Relaxed structures from a DFT study of one Ar atom in hydrogenated amorphous carbon (a-C:H) with 36% H (modelled as C96H54)

They can include metastable forms, forms that only their symmetry keeps from distorting, and reference structures, such as a clean host or a free molecule. Many lattices were held, and may come from another functional. Learned potentials proposed many of the starting structures, and made any amorphous part.

A cell of the film with one added Ar (1 Ar, 96 C and 54 H atoms), relaxed in r2SCAN+rVV10:
151
Lattice="10.3163 0.1272 0.0438 0.1271 10.4999 -0.0639 0.0438 -0.0637 10.2282" pbc="T T T"
C 4.438 6.59 0.02
C 3.758 0.313 0.084
C 6.345 8.505 0.082
C 8.207 10.03 0.126
C 5.007 4.093 0.244
C 9.673 10.371 0.228
H 9.614 0.946 0.436
H 6.378 1.621 0.536
H 3.863 7.393 0.487
C 0.954 8.378 0.738
C 2.254 9.178 0.847
H 8.798 2.919 0.903
C 4.721 0.358 1.025
H 3.797 2.559 0.956
C 4.455 5.409 0.969
C 8.795 6.747 1.039
C 7.772 5.573 1.209
C 5.593 1.595 1.291
C 4.783 2.917 1.267
C 2.956 5.201 1.299
C 10.156 6.301 1.407
C 6.521 6.431 1.428
C 0.949 6.948 1.39
H 0.245 1.721 1.506
C 10.2 9.562 1.452
H 7.221 3.016 1.64
C 6.468 8.996 1.554
C 7.761 9.931 1.587
H 0.258 4.073 1.691
C 5.127 9.662 1.803
C 8.284 3.082 1.857
C 5.321 5.828 2.072
C 2.157 6.371 2.075
C 10.011 5.026 2.196
C 8.415 7.652 2.192
C 8.895 9.056 2.154
C 2.709 9.529 2.199
H 2.306 3.266 2.317
C 8.456 4.576 2.291
H 2.861 7.178 2.262
C 6.902 7.68 2.252
C 3.023 4.09 2.443
H 4.823 6.721 2.433
C 10.218 1.483 2.524
C 4.102 9.134 2.486
C 7.562 0.675 2.622
C 6.227 1.343 2.621
C 4.435 3.527 2.644
C 0.442 10.372 2.599
C 8.68 1.863 2.776
C 1.848 10.101 3.043
H 8.792 7.181 3.101
H 0.479 1.936 3.2
C 5.244 4.817 3.227
H 4.284 8.3 3.158
H 8.961 9.29 3.211
H 6.542 7.603 3.289
C 0.317 5.208 3.52
C 1.73 5.806 3.479
H 10.208 10.213 3.548
H 7.65 0.17 3.587
C 5.563 1.618 3.762
C 4.403 2.507 3.757
C 7.963 4.691 3.781
C 2.805 4.798 3.8
H 4.021 6.532 3.845
H 10.013 6.142 3.965
C 4.163 5.492 4.137
H 8.153 5.718 4.072
H 6.383 3.365 4.227
C 6.441 4.442 4.187
H 1.745 6.639 4.187
C 8.632 2.237 4.304
C 0.093 4.016 4.37
C 2.263 10.282 4.486
H 3.181 0.101 4.558
C 8.94 3.759 4.606
H 9.465 1.664 4.742
C 3.526 2.639 4.772
C 1.091 3.336 4.94
C 2.521 3.758 4.876
H 6.302 0.099 5.026
H 1.544 0.576 5.023
C 6.183 1.182 5.066
H 4.148 8.408 5.195
H 8.847 8.722 5.192
C 7.465 1.94 5.286
C 2.132 9.016 5.283
H 9.092 6.56 5.394
H 0.876 2.458 5.548
C 4.722 5.522 5.529
H 7.239 9.393 5.514
H 3.564 1.96 5.622
C 5.931 4.917 5.613
C 3.153 8.184 5.587
H 1.137 8.77 5.661
H 5.528 1.394 5.916
H 2.727 4.234 5.855
C 8.057 8.816 5.945
C 8.233 6.406 6.036
C 8.674 3.819 6.118
C 7.63 2.737 6.343
C 7.566 7.484 6.413
H 1.011 5.47 6.472
H 9.6 3.559 6.638
C 3.069 7.101 6.553
C 3.979 6.071 6.662
C 8.119 5.125 6.763
C 6.596 4.724 6.991
C 0.893 6.221 7.248
H 8.58 10.524 7.244
H 5.679 7.997 7.327
C 8.521 9.429 7.262
C 6.781 3.266 7.382
C 1.895 7.161 7.463
H 9.508 9.032 7.509
C 6.688 7.698 7.644
H 3.987 4.282 7.8
C 4.25 5.344 7.967
H 2.516 10.013 7.967
C 8.885 5.464 8.059
C 10.054 6.417 8.056
C 7.433 8.944 8.24
C 5.845 5.292 8.253
H 3.777 8.853 8.262
H 6.705 9.766 8.294
Ar 0.933 1.99 8.427
H 9.292 4.52 8.448
C 1.793 8.086 8.523
C 2.797 9.185 8.642
C 6.621 3.033 8.688
C 6.565 6.546 8.713
H 6.933 2.094 9.136
C 7.942 6.053 9.112
C 9.978 7.31 9.124
C 3.579 5.784 9.258
C 6.256 4.261 9.5
H 1.925 4.407 9.536
C 0.768 7.95 9.471
H 10.279 10.096 9.544
H 3.706 1.092 9.618
H 4.31 3.76 9.727
C 7.793 8.632 9.688
C 8.661 7.254 9.835
H 5.712 9.104 9.77
H 7.588 0.249 9.865
H 8.393 4.121 9.923
C 2.65 5.083 9.988
C 2.97 9.664 10.037
C 7.631 4.883 10.062
C 5.962 6.985 10.145

A cell of the film with one added Ar (1 Ar, 96 C and 54 H atoms), relaxed in r2SCAN+rVV10:
151
Lattice="10.3163 0.1272 0.0438 0.1271 10.4999 -0.0639 0.0438 -0.0637 10.2282" pbc="T T T"
C 4.477 6.599 0.014
C 6.39 8.519 0.081
C 8.26 10.031 0.134
C 3.717 0.344 0.172
C 5.056 4.102 0.233
C 9.727 10.373 0.242
H 9.665 0.949 0.448
H 6.381 1.601 0.494
H 3.898 7.4 0.478
C 0.982 8.368 0.768
H 3.837 2.587 0.95
H 8.878 2.936 0.905
C 2.276 9.159 0.892
C 4.499 5.417 0.961
C 4.731 0.367 1.053
C 8.835 6.75 1.05
C 7.812 5.58 1.214
C 5.622 1.599 1.275
C 4.828 2.932 1.256
C 2.999 5.205 1.293
C 10.194 6.298 1.416
C 6.561 6.442 1.427
C 0.984 6.945 1.404
H 0.312 1.71 1.51
C 10.24 9.563 1.474
H 7.286 3.007 1.611
C 6.509 9.006 1.556
C 7.806 9.94 1.591
H 0.301 4.073 1.697
C 8.344 3.088 1.85
C 5.164 9.664 1.81
C 5.361 5.84 2.066
C 2.2 6.373 2.072
C 10.054 5.026 2.2
C 8.454 7.658 2.2
C 8.932 9.063 2.167
C 2.744 9.51 2.24
H 2.356 3.274 2.315
C 8.5 4.58 2.293
H 2.904 7.182 2.252
C 6.941 7.689 2.253
C 3.071 4.1 2.437
H 4.857 6.732 2.424
C 10.278 1.485 2.529
C 4.148 9.132 2.508
C 7.614 0.691 2.614
C 6.284 1.365 2.591
C 4.483 3.543 2.633
C 0.484 10.372 2.622
C 8.741 1.873 2.773
H 8.827 7.188 3.112
C 1.886 10.093 3.078
H 0.539 1.942 3.203
C 5.291 4.832 3.223
H 4.345 8.302 3.18
H 8.989 9.297 3.225
H 6.575 7.612 3.288
C 0.368 5.216 3.52
C 1.779 5.814 3.477
H 7.679 0.193 3.585
H 10.237 10.226 3.567
C 5.627 1.65 3.728
C 4.455 2.521 3.734
C 8.013 4.7 3.782
C 2.855 4.807 3.796
H 4.066 6.545 3.844
H 10.064 6.15 3.965
C 4.21 5.504 4.134
H 8.203 5.729 4.066
H 6.428 3.38 4.222
C 6.489 4.456 4.185
H 1.796 6.649 4.183
C 8.7 2.255 4.3
C 0.149 4.029 4.373
C 2.299 10.292 4.519
H 3.217 0.11 4.586
C 8.999 3.775 4.606
H 9.533 1.684 4.737
C 3.574 2.642 4.747
C 1.145 3.35 4.945
C 2.576 3.765 4.868
H 1.58 0.591 5.047
C 6.24 1.255 5.037
H 6.287 0.165 5.092
H 4.181 8.417 5.213
H 8.862 8.753 5.175
C 7.537 1.968 5.27
C 2.169 9.033 5.325
H 9.134 6.585 5.386
C 4.767 5.535 5.528
H 3.606 1.955 5.587
H 0.931 2.479 5.565
C 5.977 4.93 5.61
C 3.191 8.196 5.616
H 7.27 9.436 5.551
H 1.177 8.791 5.714
H 5.589 1.594 5.828
H 2.795 4.233 5.847
C 8.092 8.839 5.949
C 8.278 6.428 6.033
C 8.736 3.839 6.118
C 7.696 2.755 6.337
C 7.603 7.502 6.409
H 1.057 5.48 6.482
H 9.664 3.588 6.643
C 3.114 7.11 6.577
C 4.025 6.078 6.666
C 8.168 5.144 6.76
C 6.646 4.737 6.984
C 0.938 6.224 7.265
H 5.73 8.029 7.346
C 8.596 9.419 7.267
H 8.676 10.513 7.267
C 6.842 3.281 7.376
C 1.941 7.161 7.493
H 9.579 8.998 7.489
Ar 4.684 0.543 7.571
C 6.738 7.712 7.649
H 4.042 4.282 7.794
C 4.299 5.345 7.965
H 2.481 10.002 8.02
C 8.925 5.473 8.062
C 10.097 6.418 8.069
C 7.508 8.941 8.249
C 5.894 5.301 8.25
H 3.775 8.869 8.308
H 6.801 9.771 8.306
H 9.323 4.523 8.445
C 1.825 8.073 8.563
C 6.689 3.05 8.682
C 6.609 6.556 8.713
C 2.796 9.188 8.692
H 7.014 2.116 9.132
C 7.983 6.061 9.117
C 10.016 7.304 9.142
C 3.623 5.782 9.252
C 6.309 4.272 9.496
H 1.978 4.392 9.53
C 0.799 7.938 9.502
H 10.339 10.096 9.563
H 4.364 3.767 9.714
C 7.848 8.632 9.699
H 3.582 1.168 9.791
C 8.701 7.255 9.847
H 5.764 9.127 9.767
H 7.645 0.249 9.867
H 8.439 4.134 9.929
C 2.695 5.079 9.982
C 7.675 4.893 10.066
C 6.002 6.998 10.141
C 2.968 9.669 10.088

A cell of the film (96 C and 54 H atoms), relaxed in r2SCAN+rVV10:
150
Lattice="10.3163 0.1272 0.0438 0.1271 10.4999 -0.0639 0.0438 -0.0637 10.2282" pbc="T T T"
C 4.463 6.598 0.024
C 3.779 0.324 0.09
C 6.373 8.514 0.083
C 8.235 10.04 0.128
C 5.033 4.101 0.249
C 9.703 10.383 0.229
H 9.642 0.959 0.438
H 6.405 1.629 0.541
H 3.888 7.402 0.49
C 0.979 8.385 0.742
H 8.819 2.926 0.911
C 2.281 9.183 0.85
C 4.746 0.367 1.028
H 3.823 2.569 0.962
C 4.481 5.417 0.973
C 8.821 6.754 1.046
C 7.798 5.58 1.215
C 5.619 1.603 1.295
C 4.809 2.926 1.272
C 2.982 5.207 1.304
C 10.182 6.308 1.415
C 6.547 6.44 1.432
C 0.974 6.956 1.396
H 0.271 1.73 1.516
C 10.228 9.572 1.455
C 6.496 9.005 1.555
C 7.788 9.941 1.588
H 7.245 3.024 1.652
H 0.282 4.08 1.696
C 5.154 9.67 1.803
C 8.309 3.09 1.865
C 5.347 5.837 2.077
C 2.182 6.377 2.079
C 10.037 5.032 2.203
C 8.441 7.661 2.196
C 8.922 9.066 2.156
C 2.737 9.532 2.202
H 2.333 3.274 2.324
C 8.482 4.583 2.299
H 2.887 7.184 2.267
C 6.928 7.69 2.255
C 3.05 4.097 2.449
H 4.848 6.73 2.438
C 10.245 1.49 2.532
C 4.131 9.14 2.488
C 7.588 0.682 2.626
C 6.253 1.35 2.625
C 4.462 3.536 2.65
C 0.471 10.379 2.603
C 8.706 1.869 2.784
C 1.878 10.108 3.045
H 8.817 7.192 3.107
H 0.504 1.941 3.21
C 5.271 4.827 3.233
H 4.315 8.307 3.161
H 8.988 9.301 3.213
H 6.567 7.615 3.292
C 0.344 5.212 3.526
C 1.756 5.813 3.484
H 7.674 0.175 3.59
H 10.239 10.217 3.552
C 5.589 1.625 3.766
C 4.43 2.515 3.762
C 7.99 4.698 3.79
C 2.832 4.806 3.806
H 4.046 6.541 3.85
H 10.04 6.145 3.973
C 4.19 5.501 4.142
H 8.181 5.724 4.081
H 6.407 3.373 4.233
C 6.468 4.45 4.194
H 1.77 6.646 4.191
C 8.658 2.242 4.312
C 0.12 4.021 4.38
C 2.295 10.292 4.487
H 3.213 0.109 4.556
C 8.967 3.764 4.616
H 9.49 1.668 4.75
C 3.553 2.648 4.778
C 2.55 3.768 4.884
H 6.325 0.103 5.028
H 1.578 0.588 5.022
C 1.119 3.348 4.957
C 6.208 1.186 5.07
H 4.178 8.417 5.201
H 8.879 8.723 5.194
C 7.489 1.945 5.292
C 2.162 9.028 5.286
H 9.125 6.561 5.404
C 4.749 5.532 5.534
H 7.273 9.399 5.516
H 3.592 1.968 5.626
H 0.907 2.477 5.578
C 5.957 4.926 5.619
C 3.183 8.195 5.592
H 1.167 8.784 5.665
H 5.552 1.397 5.92
H 2.761 4.245 5.861
C 8.089 8.819 5.947
C 8.263 6.409 6.043
C 8.699 3.821 6.127
C 7.651 2.743 6.348
C 7.595 7.488 6.417
H 1.044 5.478 6.481
C 3.096 7.114 6.559
H 9.623 3.555 6.651
C 4.006 6.083 6.668
C 8.146 5.129 6.771
C 6.622 4.731 6.997
H 8.617 10.525 7.246
C 0.923 6.23 7.256
H 5.708 8.004 7.331
C 8.554 9.431 7.264
C 6.803 3.272 7.387
C 1.922 7.175 7.469
H 9.54 9.03 7.513
C 6.717 7.704 7.647
H 4.015 4.291 7.802
C 4.277 5.353 7.971
H 2.461 10.064 7.999
C 8.913 5.469 8.066
C 10.082 6.423 8.062
H 3.768 8.933 8.218
C 7.464 8.95 8.242
C 5.872 5.3 8.258
H 6.738 9.773 8.294
H 9.32 4.525 8.456
C 1.813 8.104 8.525
C 2.792 9.225 8.639
C 6.644 3.04 8.694
C 6.592 6.553 8.717
H 6.954 2.1 9.141
C 7.969 6.059 9.118
C 10.005 7.315 9.131
C 3.604 5.789 9.262
C 6.282 4.269 9.506
H 1.959 4.401 9.539
C 0.792 7.958 9.476
H 10.309 10.11 9.545
H 3.723 1.106 9.627
H 4.336 3.768 9.733
C 7.822 8.639 9.691
C 8.688 7.26 9.841
H 5.74 9.113 9.771
H 7.616 0.256 9.865
H 8.417 4.127 9.93
C 2.676 5.086 9.991
C 2.991 9.677 10.041
C 7.656 4.89 10.068
C 5.988 6.994 10.148

A cell of the film with one added Ar (1 Ar, 96 C and 54 H atoms), relaxed in r2SCAN+rVV10:
151
Lattice="10.3738 -0.4074 0.0227 -0.4017 10.5563 0.1752 0.0237 0.1785 10.1646" pbc="T T T"
C 5.77 2.322 0.226
C 5.966 4.818 0.243
C 5.159 7.211 0.191
C 3.768 9.311 0.328
H 1.335 9.498 0.34
C 4.979 3.681 0.376
C 4.98 1.035 0.641
C 3.406 1.385 0.563
H 9.655 5.982 0.743
H 6.664 2.407 0.85
C 6.178 6.199 0.835
C 0.76 2.196 0.853
H 10.135 2.228 0.926
H 7.217 8.912 0.871
H 2.114 6.376 1.018
C 8.713 6.426 1.049
H 2.852 0.594 1.079
C 3.181 6.248 1.139
H 3.06 9.676 1.067
C 4.571 8.317 1.157
C 3.072 2.635 1.265
H 1.265 7.914 1.293
H 0.7 1.246 1.412
C 1.825 3.058 1.454
C 4.095 3.642 1.557
H 1.095 5.076 1.944
C 6.928 8.932 1.925
C 5.407 0.306 1.99
C 3.316 4.905 1.99
H 7.402 1.145 2.109
C 3.72 7.388 2.093
C 5.445 9.287 2.07
C 1.858 4.351 2.248
H -0.333 9.507 2.218
C 8.581 7.008 2.25
C 1.433 8.314 2.279
H 4.737 3.311 2.381
C 6.162 6.435 2.378
H 7.587 9.663 2.403
H 4.52 0.289 2.645
C 7.216 7.571 2.636
C 6.541 0.96 2.766
H 6.573 5.542 2.874
C 2.608 8.084 2.885
C 0.201 8.857 2.925
H 9.473 4.534 2.964
C 4.706 6.677 3.068
C 9.746 7.182 3.147
H 5.214 9.008 3.101
C 3.978 5.286 3.342
H 8.338 2.898 3.411
H 6.901 0.192 3.466
H 4.836 4.636 3.543
H 1.197 0.123 3.727
C 6.375 2.138 3.674
H 7.233 7.794 3.711
C 1.807 4.125 3.764
H 2.107 3.072 3.919
C -0.096 6.634 3.893
C 7.421 2.908 3.991
C 9.809 4.831 3.965
C 0.531 9.643 4.183
H -0.023 3.252 4.274
C 2.715 8.417 4.321
H 4.5 3.006 4.358
C 2.942 4.901 4.407
C 4.866 7.313 4.411
C 0.452 4.227 4.476
H 0.794 6.865 4.476
H 8.922 4.769 4.59
C 5.28 2.313 4.687
H 10.016 9.321 4.842
H 4.754 1.374 4.887
H 5.777 7.075 4.963
C 1.694 9.09 4.953
C 3.879 7.968 5.058
C 7.361 3.457 5.392
H 9.027 2.133 5.489
H 7.335 4.551 5.476
H 5.55 10.33 5.587
C 3.073 4.679 5.742
H 5.03 5.479 5.788
H 8.729 6.684 5.806
C 6.054 2.842 5.928
C 0.626 4.222 5.973
C 6.688 0.24 6.056
H 3.672 10.398 6.097
C 8.548 2.82 6.197
H 7.727 9.21 6.189
C 1.81 9.475 6.344
H 3.787 2.042 6.544
C 1.894 4.184 6.534
C 4.372 4.954 6.483
C 4.015 8.34 6.52
H 9.652 0.681 6.582
C 7.436 10.195 6.553
C 6.497 1.563 6.742
H 5.083 8.568 6.676
C 9.711 3.705 6.815
C 8.487 6.237 6.766
H -0.241 9.541 6.84
C 3.246 9.64 6.773
C 5.167 3.662 6.946
C 8.753 0.499 7.197
C 0.773 9.755 7.167
H 2.475 1.184 7.296
C 7.922 1.849 7.268
C 9.036 4.993 7.296
C 4.303 2.483 7.392
C 4.055 5.895 7.634
C 3.706 7.31 7.594
H 7.084 7.688 7.607
C 7.627 6.751 7.681
C 5.466 1.58 7.925
C 2.069 3.584 7.891
H 9.781 1.942 7.975
C 2.647 0.637 8.219
C 9.983 2.979 8.16
C 3.36 10.148 8.188
C 5.707 3.89 8.382
C 9.29 -0.1 8.522
C 4.999 0.293 8.507
C 3.347 2.979 8.492
H 8.956 9.367 8.546
C 1.019 10.332 8.548
C 0.982 3.185 8.584
C 8.58 4.819 8.554
C 7.726 2.36 8.709
C 6.224 2.544 8.908
C 4.017 5.473 8.923
C 7.59 5.885 8.917
C 3.384 7.698 8.858
C 0.351 0.635 9.09
C 8.802 3.444 9.071
C 6.423 4.979 9.127
Ar 0.944 6.098 9.107
C 4.339 4.034 9.169
H 8.535 -0.013 9.31
C 2.736 1.743 9.309
C 3.005 9.055 9.255
H 7.988 1.54 9.381
H 0.872 8.364 9.447
C 1.168 2.033 9.53
H 5.656 7.85 9.484
C 1.483 9.259 9.511
C 5.009 0.101 9.829
C 3.853 6.642 9.886
H 7.557 7.739 9.951
H 0.228 0.176 10.078
H 9.008 3.426 10.145
C 7.591 6.694 10.272

A cell of the film with one added Ar (1 Ar, 96 C and 54 H atoms), relaxed in r2SCAN+rVV10:
151
Lattice="10.3738 -0.4074 0.0227 -0.4017 10.5563 0.1752 0.0237 0.1785 10.1646" pbc="T T T"
C 5.782 2.349 0.223
C 5.98 4.849 0.217
C 5.14 7.238 0.173
C 3.754 9.339 0.323
H 1.281 9.398 0.334
C 4.994 3.713 0.367
C 4.989 1.062 0.636
C 3.413 1.424 0.558
H 9.638 5.974 0.609
H 6.675 2.432 0.848
C 6.174 6.233 0.795
H 7.221 8.922 0.824
C 0.776 2.232 0.853
H 10.145 2.251 0.926
C 8.707 6.429 0.947
H 2.088 6.397 0.976
H 2.852 0.638 1.073
C 3.16 6.277 1.12
C 4.557 8.344 1.149
H 3.039 9.705 1.058
C 3.08 2.684 1.241
H 1.232 8.005 1.329
H 0.73 1.284 1.42
C 1.834 3.107 1.437
C 4.103 3.684 1.545
H 1.103 5.121 1.931
C 6.944 8.935 1.88
C 5.434 0.317 1.975
C 3.317 4.945 1.978
C 5.462 9.298 2.044
H 7.428 1.158 2.11
C 3.701 7.419 2.086
C 1.864 4.397 2.238
C 8.58 6.964 2.167
C 6.162 6.457 2.341
C 1.397 8.331 2.341
H 4.736 3.347 2.375
H 9.985 9.098 2.425
H 7.605 9.667 2.352
H 4.558 0.281 2.631
C 7.238 7.571 2.583
C 6.566 0.964 2.762
H 6.56 5.555 2.83
H 9.491 4.373 2.909
C 2.577 8.07 2.921
C 4.707 6.712 3.047
C 0.138 8.768 3.022
C 9.731 7.061 3.065
H 5.246 9.02 3.079
C 3.984 5.33 3.331
H 8.373 2.847 3.435
H 6.923 0.186 3.454
H 4.837 4.673 3.536
C 6.398 2.137 3.68
H 7.288 7.79 3.658
Ar 2.523 1.003 3.804
C 1.828 4.179 3.752
C -0.114 6.509 3.801
H 2.188 3.164 3.894
C 9.801 4.715 3.903
C 7.452 2.89 4.002
H 0.07 3.168 4.287
H 4.522 3.012 4.361
C 2.949 4.962 4.402
H 0.76 6.751 4.404
C 4.887 7.36 4.388
C 2.677 8.343 4.369
C 0.31 9.261 4.447
C 0.475 4.181 4.465
H 8.91 4.675 4.521
H 0.133 10.338 4.535
C 5.309 2.328 4.694
H 4.799 1.39 4.916
H 5.815 7.144 4.919
C 3.893 7.98 5.062
H 9.893 8.4 5.081
C 1.629 8.918 5.058
C 7.386 3.469 5.393
H 9.057 2.16 5.509
H 7.358 4.566 5.452
H 5.571 10.347 5.602
C 3.089 4.72 5.734
H 5.053 5.51 5.784
H 8.752 6.664 5.756
C 6.077 2.864 5.928
C 0.646 4.232 5.966
C 6.71 0.262 6.067
H 3.622 10.399 6.078
C 8.571 2.848 6.21
H 7.753 9.235 6.211
C 1.798 9.405 6.404
H 3.791 2.061 6.539
C 1.911 4.227 6.531
C 4.391 4.981 6.474
C 4.03 8.354 6.522
H 9.674 0.702 6.607
C 7.458 10.22 6.571
C 6.516 1.587 6.748
C 8.516 6.246 6.73
H 5.096 8.586 6.684
C 9.741 3.732 6.82
C 3.238 9.639 6.776
C 5.18 3.683 6.937
H -0.25 9.493 6.916
C 8.771 0.526 7.218
C 0.764 9.747 7.207
H 2.458 1.196 7.298
C 7.941 1.878 7.279
C 9.108 5.037 7.303
C 4.31 2.508 7.384
H 7.043 7.661 7.507
C 4.066 5.913 7.629
C 7.619 6.748 7.613
C 3.704 7.324 7.587
C 5.476 1.602 7.923
C 2.082 3.648 7.903
H 9.807 1.976 7.994
C 2.645 0.652 8.224
C 10.001 3.017 8.17
C 3.361 10.165 8.183
C 5.715 3.909 8.372
C 9.298 -0.066 8.55
C 5.001 0.314 8.501
C 3.356 3.01 8.486
C 0.997 3.25 8.603
C 8.636 4.876 8.56
H 8.95 9.399 8.588
C 1.017 10.347 8.567
C 7.741 2.401 8.711
C 3.372 7.71 8.848
C 6.234 2.568 8.905
C 4.022 5.492 8.915
C 7.59 5.911 8.87
C 0.363 0.667 9.108
C 8.821 3.49 9.071
C 6.436 4.997 9.102
C 4.352 4.056 9.162
C 3.003 9.07 9.247
H 8.544 0.041 9.336
C 2.744 1.774 9.303
H 0.915 8.293 9.34
H 8.01 1.592 9.393
C 1.182 2.073 9.532
H 5.625 7.889 9.465
C 1.475 9.225 9.489
C 5.001 0.128 9.824
C 3.84 6.661 9.873
H 7.541 7.782 9.881
H 0.252 0.222 10.103
H 9.022 3.462 10.145
C 7.576 6.737 10.201

A cell of the film with one added Ar (1 Ar, 96 C and 54 H atoms), relaxed in r2SCAN+rVV10:
151
Lattice="10.3738 -0.4074 0.0227 -0.4017 10.5563 0.1752 0.0237 0.1785 10.1646" pbc="T T T"
C 5.752 2.334 0.229
C 5.953 4.828 0.247
C 5.149 7.222 0.188
C 3.744 9.323 0.315
H 1.273 9.397 0.285
C 4.96 3.696 0.375
C 4.963 1.045 0.645
C 3.392 1.397 0.57
H 9.656 6.018 0.699
C 6.166 6.211 0.833
C 0.75 2.197 0.861
H 10.121 2.218 0.939
H 6.643 2.422 0.856
H 7.196 8.915 0.862
H 2.079 6.365 0.951
C 8.708 6.446 1.029
H 3.023 9.682 1.045
H 2.835 0.602 1.078
C 3.15 6.255 1.109
C 4.547 8.328 1.146
C 3.058 2.643 1.273
H 1.24 7.905 1.281
H 0.701 1.242 1.413
C 1.81 3.062 1.46
C 4.075 3.656 1.554
H 1.07 5.08 1.941
C 6.909 8.936 1.916
C 5.39 0.312 1.99
C 3.29 4.918 1.978
H 7.386 1.147 2.105
C 3.689 7.399 2.073
C 5.424 9.292 2.062
C 1.837 4.359 2.245
C 8.571 7.015 2.238
H 10.012 9.099 2.206
C 1.41 8.326 2.257
H 4.721 3.333 2.379
C 6.143 6.445 2.372
H 7.567 9.669 2.39
H 4.505 0.294 2.646
C 7.202 7.576 2.629
C 6.528 0.962 2.765
H 6.546 5.551 2.873
C 2.585 8.104 2.865
C 0.182 8.876 2.9
H 9.459 4.542 2.968
C 4.677 6.69 3.051
C 9.735 7.194 3.136
H 5.195 9.011 3.092
C 3.953 5.303 3.331
H 8.334 2.89 3.413
H 6.888 0.191 3.462
H 4.812 4.654 3.53
H 1.163 0.175 3.645
C 6.366 2.138 3.675
H 7.223 7.8 3.704
C 1.792 4.13 3.759
H 2.098 3.078 3.911
C -0.097 6.645 3.877
C 7.416 2.903 3.992
C 9.803 4.842 3.965
C 0.519 9.699 4.134
H -0.043 3.253 4.244
C 2.704 8.471 4.293
H 4.497 3.018 4.358
C 2.923 4.908 4.402
H 0.807 6.879 4.434
C 4.835 7.329 4.393
C 0.437 4.221 4.469
H 8.917 4.787 4.593
C 5.272 2.319 4.688
H 10.011 9.38 4.802
H 4.739 1.384 4.886
H 5.74 7.078 4.948
C 1.697 9.184 4.908
C 3.86 8.005 5.035
C 7.356 3.453 5.392
H 9.014 2.122 5.497
H 7.33 4.547 5.47
H 5.558 10.345 5.576
C 3.061 4.673 5.735
H 5.02 5.47 5.76
H 8.598 6.612 5.758
C 6.048 2.845 5.929
C 0.615 4.184 5.966
C 6.685 0.249 6.06
H 3.715 10.441 6.102
C 8.538 2.813 6.202
H 7.723 9.216 6.206
C 1.818 9.592 6.291
H 3.777 2.058 6.545
C 1.885 4.157 6.521
C 4.367 4.959 6.47
C 4.014 8.378 6.497
H 9.638 0.693 6.598
H 5.082 8.62 6.629
C 7.43 10.201 6.567
C 6.487 1.57 6.748
C 8.392 6.188 6.736
C 9.698 3.695 6.817
H -0.235 9.68 6.763
C 3.252 9.687 6.754
C 5.162 3.671 6.945
C 0.776 9.878 7.105
C 8.742 0.507 7.215
Ar 0.917 6.892 7.24
H 2.474 1.217 7.315
C 7.91 1.855 7.279
C 9.005 4.98 7.294
C 4.293 2.498 7.394
C 4.07 5.913 7.615
C 3.755 7.34 7.58
H 6.993 7.637 7.574
C 7.562 6.717 7.663
C 5.456 1.593 7.929
C 2.058 3.616 7.903
H 9.787 1.947 7.996
C 2.645 0.658 8.23
C 9.974 2.989 8.17
C 3.357 10.171 8.179
C 5.699 3.899 8.384
C 9.288 -0.093 8.536
C 4.991 0.309 8.509
C 3.338 3 8.495
C 1.013 10.355 8.524
C 0.972 3.229 8.607
C 8.592 4.834 8.57
H 8.959 9.376 8.555
C 7.716 2.372 8.718
C 3.415 7.719 8.836
C 6.212 2.554 8.912
C 4.015 5.489 8.905
C 7.576 5.885 8.92
C 0.354 0.652 9.088
C 8.799 3.452 9.083
C 6.417 4.98 9.137
C 4.329 4.05 9.165
C 3.003 9.065 9.227
H 8.538 -0.009 9.33
C 2.728 1.763 9.318
H 0.899 8.293 9.316
H 7.976 1.551 9.391
C 1.466 9.218 9.44
C 1.162 2.056 9.537
H 5.651 7.866 9.486
C 4.991 0.114 9.83
C 3.85 6.655 9.866
H 7.541 7.75 9.933
H 0.253 0.188 10.075
H 9.008 3.422 10.154
C 7.578 6.706 10.262
